Relaxed structures: I4/mcm Ta2B(101) on P42/mnm TiO2(100)

4 cells of Ta2B(101) on 6 of TiO2(100), with [1-1-1] along [010]; the film is strained by −2.7% and −3.9% in the plane and +2.0% along its normal. The learned potential PET-MAD placed the film on the substrate, for up to three pairs of terminations. DFT then relaxed up to 6 Å on each side of the interface, with the rest of the substrate held and the rest of the film rigid, and the same atoms of each slab alone.

The strained slab of I4/mcm Ta2B(101) alone (28 B and 56 Ta atoms), relaxed in r2SCAN+rVV10:
84
Lattice="0 4.5875 0 -17.7445 0 0 0 0 25.6" pbc="T T F"
Ta -5.966 0.239 6.883
Ta -1.53 1.386 6.883
Ta -14.839 2.533 6.883
Ta -10.403 3.68 6.883
B -15.348 0.291 7.388
Ta -13.073 0.261 7.387
B -10.912 1.438 7.388
Ta -8.637 1.408 7.387
B -6.476 2.585 7.388
Ta -4.201 2.554 7.387
Ta -17.509 3.701 7.387
B -2.04 3.732 7.388
Ta -3.626 0.26 8.698
Ta -16.935 1.407 8.698
Ta -12.499 2.554 8.698
Ta -8.063 3.701 8.698
B -1.271 0.121 8.89
B -14.579 1.268 8.89
B -10.143 2.414 8.89
B -5.707 3.561 8.89
Ta -10.643 0.179 9.362
Ta -6.207 1.325 9.362
Ta -1.771 2.472 9.362
Ta -15.079 3.619 9.362
Ta -13.011 0.314 10.573
Ta -8.575 1.461 10.573
Ta -4.138 2.608 10.573
Ta -17.447 3.755 10.573
B -4.677 0.327 10.97
B -0.241 1.474 10.97
B -13.55 2.621 10.97
B -9.114 3.767 10.97
Ta -2.321 0.301 11.208
Ta -15.629 1.448 11.208
Ta -11.193 2.595 11.208
Ta -6.757 3.742 11.208
Ta -10.593 0.337 12.49
Ta -6.157 1.484 12.49
Ta -1.721 2.631 12.49
Ta -15.029 3.778 12.49
B -8.218 0.336 12.8
B -3.782 1.483 12.8
B -17.09 2.63 12.8
B -12.654 3.776 12.8
Ta -17.689 0.344 13.108
Ta -13.253 1.491 13.108
Ta -8.817 2.638 13.108
Ta -4.381 3.785 13.108
Ta -2.269 0.334 14.403
Ta -15.577 1.481 14.403
Ta -11.141 2.628 14.403
Ta -6.705 3.775 14.403
B -11.799 0.29 14.552
B -7.363 1.437 14.552
B -2.927 2.584 14.552
B -16.236 3.731 14.552
Ta -9.412 0.378 15.02
Ta -4.976 1.524 15.02
Ta -0.54 2.671 15.02
Ta -13.848 3.818 15.02
Ta -17.531 0.413 16.235
Ta -13.095 1.56 16.235
Ta -8.659 2.707 16.235
Ta -4.223 3.854 16.235
B -15.14 0.522 16.728
B -10.704 1.669 16.728
B -6.268 2.815 16.728
B -1.831 3.962 16.728
Ta -6.994 0.484 16.884
Ta -2.558 1.631 16.884
Ta -15.866 2.778 16.884
Ta -11.43 3.925 16.884
B -1.043 0.374 18.239
Ta -9.367 0.453 18.231
B -14.352 1.521 18.239
Ta -4.931 1.6 18.231
B -9.916 2.667 18.239
Ta -0.495 2.747 18.231
B -5.479 3.814 18.239
Ta -13.803 3.894 18.231
Ta -16.435 0.494 18.725
Ta -11.998 1.641 18.725
Ta -7.562 2.788 18.725
Ta -3.126 3.934 18.725
